Relaxed point defects in Ca2LaTaO6 (P21)

Each is one defect in a periodic cell, named by the atoms that it adds and removes. Nearby atoms may have rearranged, and its site needn't be the most stable one. Unless it was free, the lattice is the bulk crystal's, which may come from another functional.

One O vacancy (Ca16La8O47Ta8, charge +2), loosely relaxed in r2SCAN:
79
Lattice="-11.3345 0 -0.0029 -5.6454 5.8894 8.1713 5.6454 5.8894 -8.1713" pbc="T T T"
O -0.266 6.861 -6.517
O -5.837 6.974 -6.532
Ta -4.248 5.861 -6.2
Ta 1.405 5.88 -6.222
O 3.03 4.797 -5.723
O -2.73 4.691 -5.565
O 2.459 7.522 -5.616
O -3.169 7.425 -5.477
O -4.936 5.631 -4.247
O 0.861 5.666 -4.223
La 1.506 3.285 -4.076
La -7.226 6.214 -4.122
La -1.479 6.179 -4.121
La -4.171 3.284 -3.989
O -6.574 8.618 -3.951
O -0.844 8.606 -4.008
O -8.092 4.589 -2.617
O -8.7 1.89 -2.481
O -2.39 4.669 -2.472
O -3.027 7.722 -2.46
O -3.043 1.935 -2.4
O -8.775 7.8 -2.438
Ta -7.058 2.948 -1.985
Ca -4.333 5.919 -2.019
Ta -7.124 8.852 -1.965
Ta -1.441 8.876 -2.046
Ta -1.384 2.993 -1.914
Ca -9.915 5.882 -1.925
O 0.176 9.927 -1.757
O -5.383 3.927 -1.708
O -0.535 1.219 -1.586
O 0.292 3.931 -1.596
O -6.209 7.138 -1.616
O -0.454 7.218 -1.576
O -5.462 9.849 -1.648
O -6.169 1.25 -1.538
Ca -9.982 8.597 -0.256
O -7.695 3.376 -0.189
Ca -1.627 5.737 -0.229
O -7.754 9.182 -0.165
O -2.083 9.253 -0.248
Ca -9.863 2.624 -0.052
Ca -4.256 2.645 -0.067
O -2.02 3.374 -0.128
Ca -7.004 5.647 -0.081
Ca -4.268 8.615 -0.056
Ca -6.948 11.441 0.007
Ca -1.341 11.502 0.121
O -3.602 0.331 0.153
O -9.144 0.377 0.225
O -3.787 6.288 0.169
O -9.232 6.303 0.269
O -10.859 10.108 1.401
O -5.18 4.137 1.588
O -11.738 6.734 1.563
O -5.188 10.062 1.555
O -10.055 4.082 1.792
O -6.087 6.726 1.814
Ca -7.064 2.841 1.912
Ca -1.4 8.837 1.93
Ca -1.39 2.986 1.975
Ta -4.316 5.877 1.99
Ta -10.078 6.002 1.994
Ca -7.105 8.783 1.97
O -2.689 4.802 2.501
O -3.268 7.537 2.556
O -8.848 7.3 2.776
O -10.619 5.596 3.899
O -4.775 5.699 3.997
La -9.923 3.14 4.137
La -4.171 3.255 4.072
La -12.937 6.216 4.088
O -12.124 8.573 4.198
La -7.01 6.293 4.253
O -6.494 8.661 4.269
O -8.179 4.538 5.349
O -13.784 4.593 5.594
Ca -9.919 5.893 6.151
Ca -15.537 5.907 6.274

One O vacancy (Ca16La8O47Ta8, charge +1, atomic moments summing to 0.4 μB), relaxed in r2SCAN:
79
Lattice="-11.3345 0 -0.0029 -5.6454 5.8894 8.1713 5.6454 5.8894 -8.1713" pbc="T T T"
O -5.891 6.921 -6.516
O -0.261 6.893 -6.512
Ta -4.264 5.875 -6.209
Ta 1.398 5.896 -6.206
O 3.018 4.801 -5.7
O -2.699 4.753 -5.605
O 2.451 7.521 -5.574
O -3.203 7.487 -5.533
O -4.901 5.638 -4.242
O 0.828 5.657 -4.223
La 1.488 3.271 -4.076
La -7.198 6.215 -4.123
La -1.495 6.203 -4.109
La -4.162 3.275 -4.026
O -0.831 8.608 -3.977
O -6.539 8.608 -3.939
O -8.106 4.571 -2.635
O -8.689 1.864 -2.512
O -2.409 4.634 -2.524
O -3.012 7.728 -2.493
O -3.046 1.901 -2.447
O -8.746 7.781 -2.446
Ta -7.072 2.948 -1.979
Ca -4.3 5.917 -1.997
Ta -7.101 8.849 -1.963
Ta -1.425 8.863 -2.007
Ta -1.393 2.954 -1.941
Ca -9.914 5.873 -1.943
O -5.417 3.95 -1.674
O 0.216 9.876 -1.704
O 0.271 3.928 -1.633
O -6.188 7.145 -1.563
O -5.452 9.855 -1.637
O -0.525 1.228 -1.534
O -6.166 1.253 -1.527
O -0.458 7.183 -1.537
O -7.739 3.344 -0.189
O -2.051 3.343 -0.156
Ca -9.974 8.554 -0.177
O -7.765 9.207 -0.175
O -2.084 9.218 -0.212
Ca -4.273 2.654 -0.066
Ca -1.515 5.668 -0.133
Ca -9.93 2.63 -0.04
Ca -6.977 5.613 -0.024
Ca -4.289 8.583 -0.042
Ca -6.985 11.472 0.028
Ca -1.351 11.486 0.095
O -9.198 0.374 0.198
O -3.587 0.358 0.177
O -9.215 6.214 0.239
O -3.681 6.282 0.175
O -10.841 10.092 1.443
O -5.18 4.184 1.53
O -5.183 10.083 1.537
O -11.655 6.808 1.611
O -10.576 4.08 1.676
O -5.984 6.839 1.729
Ca -7.062 2.915 1.938
Ca -1.37 2.987 1.965
Ta -10.019 5.931 1.971
Ta -4.282 5.892 1.984
Ca -7.097 8.82 1.96
Ca -1.394 8.842 1.951
O -2.668 4.806 2.512
O -3.227 7.527 2.592
O -8.874 7.418 2.678
O -10.514 5.619 3.922
O -4.841 5.674 3.961
La -9.884 3.202 4.114
La -4.159 3.262 4.094
La -12.866 6.209 4.084
La -7.117 6.252 4.124
O -12.109 8.573 4.214
O -6.493 8.62 4.248
O -8.132 4.557 5.471
O -13.777 4.589 5.568
Ca -15.57 5.904 6.231
Ca -9.908 5.892 6.193

One Ca vacancy (Ca15La8O48Ta8, charge -2), loosely relaxed in r2SCAN:
79
Lattice="-11.3345 0 -0.0029 -5.6454 5.8894 8.1713 5.6454 5.8894 -8.1713" pbc="T T T"
O -5.913 6.896 -6.514
O -0.231 6.945 -6.543
Ta -4.255 5.884 -6.2
Ta 1.391 5.892 -6.21
O -2.654 4.798 -5.663
O 3.016 4.807 -5.7
O -3.221 7.516 -5.57
O 2.458 7.504 -5.557
O 0.791 5.643 -4.255
O -4.875 5.641 -4.232
La -4.201 3.242 -4.055
La 1.504 3.222 -4.108
La -7.175 6.233 -4.114
La -1.514 6.24 -4.111
O -6.522 8.667 -3.99
O -0.828 8.616 -3.949
O -8.124 4.526 -2.723
O -8.694 1.849 -2.555
O -2.445 4.586 -2.632
O -2.993 1.849 -2.52
O -8.674 7.73 -2.518
O -3.031 7.733 -2.501
Ta -7.093 2.979 -1.956
Ta -1.412 2.969 -1.98
Ta -1.424 8.833 -1.976
Ta -7.088 8.852 -1.982
Ca -4.32 5.837 -1.904
Ca -9.843 5.854 -1.94
O -5.352 3.825 -1.736
O -6.009 7.299 -1.671
O -6.184 1.226 -1.572
O 0.238 3.963 -1.643
O 0.202 9.869 -1.621
O -5.495 9.951 -1.62
O -0.481 1.281 -1.471
O -0.483 7.144 -1.548
O -7.819 3.154 -0.222
O -2.11 3.347 -0.2
O -7.774 9.22 -0.2
O -2.118 9.18 -0.19
Ca -10.014 2.609 -0.05
Ca -4.358 8.509 -0.114
Ca -9.967 8.554 -0.09
Ca -4.311 2.641 -0.026
Ca -7.002 11.507 0.01
Ca -1.302 5.611 0.074
Ca -1.348 11.46 0.053
O -9.251 0.336 0.179
O -3.553 0.39 0.182
O -9.465 6.321 0.19
O -3.548 6.253 0.188
O -10.834 4.17 1.51
O -10.837 10.081 1.505
O -5.184 10.109 1.468
O -5.025 4.101 1.658
O -11.62 6.854 1.769
O -5.805 6.976 1.791
Ca -1.41 2.969 1.946
Ca -7.069 3.08 1.883
Ca -7.086 8.812 1.923
Ta -9.909 5.881 1.96
Ta -4.256 5.889 1.951
Ca -1.405 8.816 1.959
O -2.593 4.822 2.519
O -8.388 4.753 2.625
O -8.862 7.495 2.628
O -3.174 7.5 2.629
O -10.523 5.64 3.98
O -4.85 5.634 3.966
La -7.147 6.204 4.039
La -9.838 3.266 4.105
La -4.141 3.284 4.063
La -12.809 6.213 4.072
O -12.116 8.591 4.195
O -6.458 8.603 4.236
O -13.819 4.572 5.537
O -8.099 4.579 5.576
Ca -15.576 5.901 6.192
Ca -9.904 5.917 6.201

One La vacancy (Ca16La7O48Ta8, charge -3), loosely relaxed in r2SCAN:
79
Lattice="-11.3345 0 -0.0029 -5.6454 5.8894 8.1713 5.6454 5.8894 -8.1713" pbc="T T T"
O -0.312 6.867 -6.517
Ta -4.296 5.899 -6.211
Ta 1.429 5.898 -6.174
O -2.6 4.827 -5.78
O 2.89 4.727 -5.741
O -3.258 7.6 -5.602
O -4.624 5.65 -4.289
O 0.75 5.663 -4.239
La -1.575 6.187 -4.167
La -4.2 3.298 -4.055
La 1.571 3.296 -4.075
O -0.807 8.572 -3.928
O -6.51 8.692 -3.89
O -8.206 4.415 -2.594
O -2.447 4.576 -2.581
O -3.017 1.865 -2.54
O -3.054 7.747 -2.514
O -8.847 7.903 -2.294
Ta -7.092 2.954 -1.98
Ta -1.404 2.954 -1.961
Ca -9.821 5.887 -2.046
Ca -4.377 5.921 -2.029
Ta -7.082 8.765 -1.984
Ta -1.43 8.805 -1.96
O -0.517 1.219 -1.596
O -5.423 3.931 -1.649
O 0.22 3.972 -1.579
O -5.452 9.867 -1.645
O 0.173 9.881 -1.625
O -6.159 1.218 -1.534
O -0.487 7.138 -1.508
O -6.126 7.216 -1.303
O -7.731 3.268 -0.167
O -2.072 3.259 -0.161
O -7.754 9.229 -0.181
O -2.117 9.179 -0.188
Ca -9.924 8.53 -0.149
Ca -1.333 5.536 0.046
Ca -4.36 8.564 -0.043
Ca -1.347 11.458 0.027
Ca -9.982 2.619 0.057
Ca -4.3 2.615 0.053
Ca -6.996 5.547 0.137
Ca -6.98 11.434 0.063
O -9.157 0.369 0.173
O -3.556 0.352 0.167
O -9.228 6.221 0.173
O -3.567 6.241 0.167
O -11.428 1.121 1.382
O -5.247 10.132 1.444
O -5.232 4.263 1.453
O -10.863 10.124 1.461
O -10.859 4.204 1.583
O -11.551 6.905 1.618
O -5.872 6.92 1.707
Ca -7.065 8.856 1.946
Ca -7.056 2.921 1.968
Ta -9.91 5.908 1.961
Ta -4.215 5.89 1.957
Ca -1.388 8.871 1.989
Ca -1.429 2.785 2.065
O -3.458 1.813 2.406
O -8.264 4.837 2.47
O -2.643 4.766 2.488
O -8.885 7.541 2.607
O -3.18 7.496 2.617
O -4.848 5.606 3.939
O -10.472 5.668 3.939
La -9.862 3.268 4.097
La -4.13 3.257 4.135
La -12.814 6.16 4.108
La -7.136 6.233 4.085
O -12.082 8.519 4.221
O -6.43 8.629 4.236
O -8.109 4.559 5.528
O -13.778 4.598 5.565
O -14.296 7.665 5.593
Ca -15.544 5.891 6.239
Ca -9.907 5.902 6.22

One La vacancy (Ca16La7O48Ta8, charge -2, atomic moments summing to 0.8 μB), loosely relaxed in r2SCAN:
79
Lattice="-11.3345 0 -0.0029 -5.6454 5.8894 8.1713 5.6454 5.8894 -8.1713" pbc="T T T"
O -0.353 6.787 -6.577
Ta -4.3 5.894 -6.219
Ta 1.358 6.045 -6.137
O 2.766 4.62 -5.797
O -2.559 4.858 -5.837
O -3.259 7.615 -5.636
O 2.235 7.662 -5.626
O -4.556 5.655 -4.288
O 0.708 5.676 -4.246
La 1.512 3.245 -4.07
La -4.214 3.283 -4.057
La -1.643 6.194 -4.14
O -0.817 8.57 -3.945
O -6.488 8.746 -3.862
O -8.225 4.419 -2.688
O -3.078 1.915 -2.457
O -2.439 4.601 -2.535
O -3.066 7.762 -2.489
O -8.825 7.917 -2.265
Ca -9.817 5.889 -2.063
Ta -7.124 2.976 -2.024
Ca -4.382 5.924 -2.033
Ta -7.055 8.767 -1.964
Ta -1.417 8.804 -1.971
Ta -1.41 2.962 -1.948
O -5.443 3.953 -1.719
O -0.559 1.205 -1.624
O -6.148 1.252 -1.563
O 0.234 3.954 -1.588
O -5.45 9.89 -1.576
O 0.194 9.871 -1.645
O -0.481 7.137 -1.528
O -6.109 7.217 -1.294
O -7.734 3.293 -0.202
O -2.09 9.182 -0.191
Ca -4.282 2.676 -0.131
O -2.045 3.265 -0.133
Ca -9.898 8.535 -0.136
Ca -4.306 8.497 -0.093
O -7.716 9.228 -0.147
Ca -7.098 11.467 -0.086
Ca -1.324 5.543 0.005
Ca -1.356 11.471 -0.007
O -9.216 0.389 0.147
Ca -9.975 2.641 0.087
O -3.568 0.395 0.219
Ca -7 5.562 0.159
O -9.235 6.214 0.164
O -3.551 6.216 0.173
O -11.461 1.093 1.411
O -5.206 4.23 1.416
O -10.862 10.108 1.491
O -10.845 4.192 1.621
O -11.553 6.878 1.607
O -4.987 9.989 1.614
O -5.859 6.909 1.718
Ca -7.038 2.922 1.944
Ta -9.905 5.906 1.956
Ta -4.21 5.863 1.964
Ca -7.057 8.848 1.955
Ca -1.379 8.804 1.965
Ca -12.754 2.804 2.084
O -8.244 4.834 2.444
O -2.673 4.727 2.558
O -8.871 7.545 2.593
O -3.164 7.452 2.631
O -4.884 5.612 3.944
O -10.431 5.683 3.947
La -9.83 3.279 4.081
La -12.798 6.145 4.112
La -7.163 6.228 4.085
La -4.137 3.309 4.213
O -12.084 8.512 4.189
O -6.495 8.637 4.24
O -8.099 4.569 5.543
O -13.762 4.635 5.648
O -14.296 7.658 5.584
Ca -15.583 5.923 6.217
Ca -9.904 5.895 6.245

One Ta vacancy (Ca16La8O48Ta7, charge -5), loosely relaxed in r2SCAN:
79
Lattice="-11.3345 0 -0.0029 -5.6454 5.8894 8.1713 5.6454 5.8894 -8.1713" pbc="T T T"
Ca -1.884 5.657 -7.813
O -0.284 6.868 -6.546
O -6.095 7.054 -6.34
Ta 1.39 5.883 -6.231
O -2.392 4.718 -5.725
O 2.97 4.78 -5.574
O 2.341 7.517 -5.506
La -4.178 3.57 -4.513
O 0.691 5.627 -4.255
La -6.94 6.211 -4.279
La -1.701 6.246 -4.263
La 1.494 3.354 -4.043
O -4.815 5.718 -3.952
O -6.597 8.65 -3.928
O -0.718 8.582 -3.902
O -2.443 4.589 -2.677
O -3.113 1.928 -2.616
O -8.138 4.611 -2.546
O -8.734 7.817 -2.362
O -3.018 7.75 -2.44
Ta -1.466 2.935 -2.012
Ta -7.104 2.961 -1.953
Ca 1.353 5.921 -2.047
Ta -7.064 8.88 -1.964
Ta -1.402 8.877 -1.967
Ca -4.208 5.824 -1.852
O 0.134 4.002 -1.656
O -5.366 9.82 -1.741
O 0.246 9.891 -1.664
O -6.114 1.297 -1.556
O -6.121 7.208 -1.459
O -5.589 4.081 -1.422
O -0.46 7.224 -1.398
Ca -4.364 2.583 -0.16
O -2.183 3.346 -0.239
Ca -4.286 8.521 -0.159
O -7.703 9.246 -0.17
O -2.119 9.299 -0.224
O -9.594 0.229 -0.053
O -7.816 3.163 -0.148
Ca -7.117 5.544 -0.075
Ca -9.92 8.554 -0.084
Ca -1.213 5.523 -0.025
O -9.362 6.206 0.132
O -3.595 0.408 0.205
O -3.4 6.301 0.25
Ca -0.48 11.382 0.3
Ca -9.921 2.254 0.678
O -4.999 4.138 1.461
O -5.879 6.81 1.499
O -5.026 9.989 1.512
O -10.89 4.18 1.607
O -10.917 9.69 1.572
O -11.656 6.779 1.75
Ca -1.551 2.971 1.92
Ca -6.931 8.788 1.92
Ca -1.517 8.768 1.915
Ca -6.92 3.034 1.995
Ta -9.926 5.877 1.966
Ta -4.23 5.882 1.967
O -8.26 4.84 2.379
O -8.839 7.496 2.48
O -8.711 1.906 2.617
O -2.652 4.83 2.647
O -3.283 7.494 2.709
O -5.002 5.581 3.854
O -10.408 5.643 3.953
La -9.863 3.17 4.071
La -12.722 6.26 4.105
La -7.272 6.251 4.064
La -4.105 3.274 4.163
O -6.416 8.538 4.192
O -12.12 8.668 4.24
O -8.129 4.512 5.421
O -14.273 7.74 5.542
O -13.758 4.63 5.568
Ca -4.293 6.021 6.037
Ca -9.849 5.884 6.252
O -6.308 7.077 6.502

One Ta vacancy (Ca16La8O48Ta7, charge -4, atomic moments summing to 0.8 μB), loosely relaxed in r2SCAN:
79
Lattice="-11.3345 0 -0.0029 -5.6454 5.8894 8.1713 5.6454 5.8894 -8.1713" pbc="T T T"
Ca -1.909 5.706 -7.787
O -0.236 6.872 -6.559
O -5.989 7.045 -6.434
Ta 1.427 5.866 -6.231
O -2.399 4.725 -5.738
O 3.002 4.772 -5.558
O 2.426 7.489 -5.501
La -4.199 3.611 -4.554
O 0.714 5.633 -4.256
La -1.697 6.247 -4.284
La -7.026 6.185 -4.134
La 1.51 3.345 -4.02
O -4.87 5.765 -3.963
O -6.597 8.634 -3.934
O -0.717 8.566 -3.909
O -2.415 4.603 -2.673
O -3.128 1.941 -2.598
O -8.132 4.615 -2.524
O -3.011 7.732 -2.468
O -8.72 7.79 -2.377
Ta -7.068 2.944 -1.957
Ta -1.475 2.933 -2.018
Ca 1.33 5.91 -2.025
Ta -7.066 8.888 -1.957
Ta -1.412 8.858 -1.982
Ca -4.196 5.826 -1.854
O -5.371 9.812 -1.753
O 0.231 9.887 -1.665
O 0.177 3.94 -1.621
O -6.119 1.276 -1.519
O -5.557 4.066 -1.452
O -6.134 7.198 -1.47
O -0.47 7.219 -1.388
Ca -4.333 2.574 -0.165
O -2.156 3.336 -0.222
Ca -4.29 8.522 -0.166
O -7.707 9.272 -0.169
O -2.125 9.306 -0.236
O -7.777 3.197 -0.147
Ca -7.125 5.557 -0.07
Ca -9.934 8.568 -0.077
O -9.71 0.286 0.025
Ca -1.222 5.523 0.003
O -9.37 6.213 0.143
O -3.508 0.384 0.215
Ca -0.679 11.333 0.213
O -3.405 6.313 0.258
Ca -9.88 2.457 0.49
O -4.979 4.128 1.464
O -5.879 6.805 1.513
O -5.004 9.991 1.506
O -10.903 4.193 1.602
O -10.957 9.716 1.552
O -11.663 6.783 1.773
Ca -1.522 2.984 1.944
Ca -6.925 8.795 1.923
Ca -1.53 8.75 1.915
Ca -6.906 3.046 1.991
Ta -9.927 5.897 1.982
Ta -4.229 5.876 1.975
O -8.268 4.843 2.378
O -8.723 1.912 2.529
O -8.846 7.511 2.488
O -2.634 4.812 2.636
O -3.28 7.472 2.744
O -4.995 5.565 3.868
La -9.852 3.147 4.027
O -10.417 5.635 3.958
La -12.733 6.241 4.118
La -7.278 6.252 4.067
La -4.098 3.257 4.156
O -6.4 8.537 4.202
O -12.132 8.66 4.252
O -8.131 4.499 5.411
O -13.787 4.622 5.583
O -14.281 7.729 5.609
Ca -4.327 6.009 6.054
Ca -9.842 5.871 6.258
O -6.34 7.052 6.497

One interstitial O atom (Ca16La8O49Ta8, charge -2), loosely relaxed in r2SCAN:
81
Lattice="-11.3345 0 -0.0029 -5.6454 5.8894 8.1713 5.6454 5.8894 -8.1713" pbc="T T T"
O -0.163 6.983 -6.578
O -6.365 6.246 -6.393
Ta 1.395 5.867 -6.231
Ta -4.358 6.109 -6.121
O -2.644 4.83 -5.678
O 2.446 7.502 -5.616
O 2.808 4.657 -5.534
O -2.834 7.325 -5.3
La -4.157 3.348 -4.204
O 0.823 5.697 -4.227
O -4.864 5.804 -4.147
La -7.23 6.159 -4.135
La 1.456 3.266 -4.002
La -1.474 6.099 -4.03
O -6.553 8.557 -3.951
O -0.732 8.612 -3.856
O -2.555 4.541 -2.6
O -8.697 1.866 -2.466
O -8.146 4.568 -2.533
O -8.711 7.75 -2.531
O -3.045 7.784 -2.399
Ta -1.476 2.95 -1.995
Ta -7.092 8.844 -1.988
Ta -1.399 8.825 -1.955
Ta -7.061 2.945 -1.939
Ca -9.929 5.935 -1.894
Ca -4.29 5.903 -1.929
O 0.174 3.993 -1.803
O -5.433 9.821 -1.715
O -0.466 1.291 -1.602
O -6.168 1.24 -1.495
O -5.463 3.989 -1.548
O 0.192 9.908 -1.51
O -6.183 7.175 -1.45
O -0.493 7.154 -1.44
Ca -9.95 2.753 -0.157
O -2.115 3.268 -0.206
O -2.099 9.207 -0.153
O -7.795 9.293 -0.232
Ca -1.392 11.461 -0.208
O -7.721 3.287 -0.136
Ca -4.299 8.574 -0.108
Ca -4.336 2.595 0.011
O -3.571 0.306 0.149
Ca -6.995 5.563 0.063
Ca -9.987 8.626 0.06
O -9.337 0.394 0.224
Ca -1.401 5.652 0.157
O -3.629 6.305 0.206
O -9.126 6.394 0.199
Ca -7.11 11.531 0.205
O -10.985 4.535 1.099
O -5.28 10.147 1.422
O -5.141 4.193 1.567
O -5.923 6.878 1.7
O -11.531 7.053 1.712
O -10.645 9.989 1.759
O -10.473 2.194 1.935
Ca -12.616 2.81 1.881
Ta -9.936 5.918 1.916
Ca -7.107 8.841 1.91
Ca -7.052 2.934 2.03
Ta -4.244 5.912 1.999
Ca -1.375 8.971 1.99
O -2.582 4.82 2.432
O -8.375 4.76 2.473
O -8.846 7.502 2.65
O -3.197 7.515 2.656
O -10.57 5.545 3.86
La -9.832 3.111 4.024
La -4.082 3.25 4.039
O -4.833 5.647 3.958
La -12.823 6.236 4.03
La -7.177 6.216 4.039
O -6.524 8.634 4.172
O -12.128 8.644 4.275
O -13.782 4.574 5.473
O -8.043 4.616 5.597
O -8.676 7.706 5.611
Ca -9.944 5.867 6.147
Ca -15.55 5.88 6.224

One interstitial O atom (Ca16La8O49Ta8, charge -1, atomic moments summing to 0.9 μB), loosely relaxed in r2SCAN:
81
Lattice="-11.3345 0 -0.0029 -5.6454 5.8894 8.1713 5.6454 5.8894 -8.1713" pbc="T T T"
O -6.296 6.273 -6.475
O -0.178 6.968 -6.537
Ta 1.407 5.879 -6.215
Ta -4.281 5.997 -6.14
O -2.622 4.833 -5.679
O 2.457 7.517 -5.602
O 2.885 4.718 -5.548
O -2.904 7.394 -5.372
La -4.17 3.312 -4.154
O 0.821 5.692 -4.221
O -4.858 5.772 -4.167
La -7.215 6.189 -4.093
La -1.472 6.155 -4.06
La 1.47 3.282 -4.016
O -6.55 8.59 -3.952
O -0.755 8.627 -3.869
O -2.523 4.551 -2.636
O -8.71 1.883 -2.456
O -8.125 4.592 -2.541
O -8.709 7.758 -2.518
O -3.056 7.796 -2.427
Ta -1.459 2.967 -1.998
Ta -1.397 8.823 -1.953
Ta -7.101 8.855 -1.977
Ta -7.07 2.952 -1.935
Ca -9.93 5.932 -1.91
Ca -4.266 5.896 -1.936
O 0.192 3.995 -1.767
O -5.43 9.826 -1.711
O -0.45 1.309 -1.565
O -5.453 3.983 -1.57
O -6.175 1.249 -1.483
O -0.508 7.14 -1.471
O -6.176 7.165 -1.503
O 0.198 9.894 -1.52
Ca -1.454 11.464 -0.284
Ca -9.967 2.715 -0.17
O -2.121 3.304 -0.213
O -2.097 9.196 -0.156
O -7.776 9.264 -0.207
O -7.741 3.309 -0.142
Ca -4.299 8.568 -0.104
Ca -4.336 2.609 -0.001
Ca -7.006 5.586 0.021
Ca -1.374 5.644 0.147
Ca -9.979 8.596 0.056
O -3.595 0.327 0.152
O -9.289 0.37 0.216
O -3.607 6.301 0.202
O -9.158 6.354 0.201
Ca -7.06 11.519 0.171
O -10.98 4.456 1.205
O -5.234 10.131 1.458
O -5.126 4.192 1.566
O -5.926 6.874 1.676
O -11.525 7.036 1.689
O -10.659 9.982 1.757
O -10.653 1.994 1.917
Ca -1.372 2.921 1.908
Ta -9.936 5.907 1.937
Ca -7.084 8.839 1.935
Ca -7.041 2.96 2.011
Ta -4.25 5.92 1.987
Ca -1.389 8.938 1.987
O -8.391 4.744 2.515
O -2.592 4.835 2.455
O -8.848 7.5 2.651
O -3.207 7.528 2.651
O -10.573 5.567 3.888
O -4.835 5.652 3.955
La -12.835 6.242 4.042
La -7.175 6.212 4.048
La -9.851 3.133 4.061
La -4.104 3.26 4.055
O -6.494 8.616 4.188
O -12.134 8.629 4.276
O -13.782 4.582 5.502
O -8.044 4.634 5.63
O -8.663 7.71 5.628
Ca -9.956 5.886 6.15
Ca -15.555 5.882 6.224

One interstitial Ca atom (Ca17La8O48Ta8, charge +2), loosely relaxed in r2SCAN:
81
Lattice="-11.3345 0 -0.0029 -5.6454 5.8894 8.1713 5.6454 5.8894 -8.1713" pbc="T T T"
O -0.285 6.837 -6.496
O -6.113 6.831 -6.344
Ta -4.425 5.878 -6.154
Ta 1.465 5.91 -6.078
O -3.187 7.529 -5.752
O -2.721 4.836 -5.734
O 3.015 4.816 -5.572
O 2.42 7.53 -5.565
O -4.84 5.721 -4.188
O 0.782 5.653 -4.207
La -1.546 6.204 -4.151
La -4.174 3.284 -4.119
La 1.442 3.242 -4.043
La -7.14 6.232 -4.044
O -6.476 8.619 -3.964
O -0.774 8.559 -3.913
O -2.507 4.572 -2.69
O -3.069 1.899 -2.537
O -8.127 4.608 -2.503
O -8.67 7.757 -2.494
O -3.011 7.755 -2.519
O -8.694 1.872 -2.39
Ta -7.067 3.026 -2.02
Ta -1.473 2.993 -1.994
Ca -9.982 5.955 -1.956
Ta -7.063 8.814 -2.026
Ta -1.383 8.834 -1.953
Ca -4.231 5.887 -1.932
O 0.169 4.024 -1.714
O -5.307 9.772 -1.737
O 0.276 9.82 -1.659
O -0.558 1.293 -1.583
O -5.435 3.971 -1.62
O -6.172 7.11 -1.582
O -0.523 7.151 -1.453
O -6.184 1.251 -1.394
O -2.106 3.313 -0.196
O -7.608 9.266 -0.209
O -2.072 9.253 -0.183
Ca -4.322 2.618 -0.053
Ca -10.141 2.801 -0.138
O -7.749 3.281 -0.113
Ca -4.199 8.452 -0.065
Ca -6.073 10.988 -0.077
Ca -7.073 5.626 -0.016
Ca -9.902 8.62 -0.02
Ca -1.384 11.528 0.007
O -9.726 0.393 0.148
Ca -1.332 5.601 0.109
O -3.727 0.247 0.179
O -9.265 6.306 0.184
O -3.544 6.26 0.204
Ca -7.735 1.145 0.346
O -5.075 4.155 1.539
O -10.896 4.258 1.45
O -5.925 6.851 1.638
O -10.862 10.041 1.612
O -5.064 9.984 1.617
O -11.595 6.925 1.722
Ca -1.423 2.98 1.97
Ta -9.945 5.929 1.964
Ta -4.254 5.896 1.972
Ca -7.069 8.838 1.967
Ca -1.444 8.842 1.964
Ca -6.965 3.165 2.139
O -8.354 4.828 2.53
O -2.631 4.821 2.535
O -8.891 7.546 2.596
O -3.229 7.514 2.652
O -10.537 5.637 3.93
O -4.877 5.648 3.929
La -9.796 3.259 4.094
La -4.128 3.31 4.134
La -12.835 6.194 4.066
La -7.155 6.255 4.052
O -6.49 8.62 4.202
O -12.16 8.62 4.272
O -13.757 4.559 5.541
O -8.054 4.587 5.526
Ca -9.827 5.933 6.081
Ca -4.299 5.901 6.154

One interstitial Ca atom (Ca17La8O48Ta8, charge +1, atomic moments summing to 0.8 μB), loosely relaxed in r2SCAN:
81
Lattice="-11.3345 0 -0.0029 -5.6454 5.8894 8.1713 5.6454 5.8894 -8.1713" pbc="T T T"
O -0.342 6.839 -6.48
O -6.135 6.837 -6.336
Ta -4.451 5.88 -6.141
Ta 1.468 5.893 -6.057
O -3.225 7.529 -5.782
O -2.753 4.837 -5.71
O 3.06 4.784 -5.574
O 2.415 7.615 -5.59
O -4.894 5.717 -4.186
O 0.776 5.673 -4.165
La -1.536 6.208 -4.162
La -4.18 3.292 -4.114
La 1.454 3.26 -4.084
La -7.22 6.272 -4.077
O -6.476 8.653 -3.953
O -0.779 8.565 -3.917
O -2.513 4.581 -2.686
O -3.005 7.738 -2.551
O -3.072 1.911 -2.548
O -8.119 4.596 -2.504
O -8.697 1.858 -2.382
O -8.671 7.785 -2.446
Ta -7.064 3.011 -2.015
Ta -1.469 2.998 -2.004
Ta -1.397 8.831 -1.957
Ta -7.043 8.867 -1.999
Ca -4.257 5.895 -1.944
Ca -9.967 5.953 -1.942
O -5.273 9.769 -1.75
O 0.169 4.028 -1.694
O -0.577 1.288 -1.6
O -5.434 3.957 -1.606
O 0.254 9.828 -1.646
O -6.174 7.149 -1.525
O -0.517 7.154 -1.459
O -6.171 1.232 -1.407
O -2.103 3.322 -0.202
O -2.102 9.234 -0.195
O -7.583 9.364 -0.194
Ca -10.124 2.792 -0.132
O -7.755 3.232 -0.113
Ca -4.303 2.595 -0.008
Ca -7.042 5.596 0.014
Ca -4.237 8.424 -0.033
Ca -9.869 8.649 -0.046
Ca -5.879 11.025 0.002
Ca -1.377 11.519 0.011
O -9.79 0.379 0.143
Ca -1.334 5.6 0.079
O -3.676 0.255 0.162
O -3.542 6.248 0.196
O -9.238 6.319 0.187
Ca -7.758 1.045 0.29
O -5.129 4.191 1.496
O -10.879 4.255 1.451
O -5.909 6.881 1.633
O -10.864 10.031 1.604
O -11.599 6.904 1.707
O -5.027 9.89 1.694
Ca -1.426 2.99 1.963
Ta -9.938 5.933 1.956
Ta -4.254 5.889 1.972
Ca -1.438 8.831 1.951
Ca -7.07 8.863 1.968
Ca -6.979 3.121 2.116
O -8.339 4.832 2.51
O -2.649 4.808 2.536
O -8.891 7.55 2.597
O -3.207 7.486 2.662
O -10.523 5.642 3.922
O -4.896 5.635 3.917
La -7.161 6.264 4.039
La -9.802 3.261 4.084
La -4.123 3.283 4.127
La -12.832 6.188 4.071
O -6.491 8.631 4.204
O -12.153 8.591 4.276
O -13.775 4.572 5.531
O -8.052 4.583 5.507
Ca -9.81 5.944 6.075
Ca -4.32 5.904 6.138
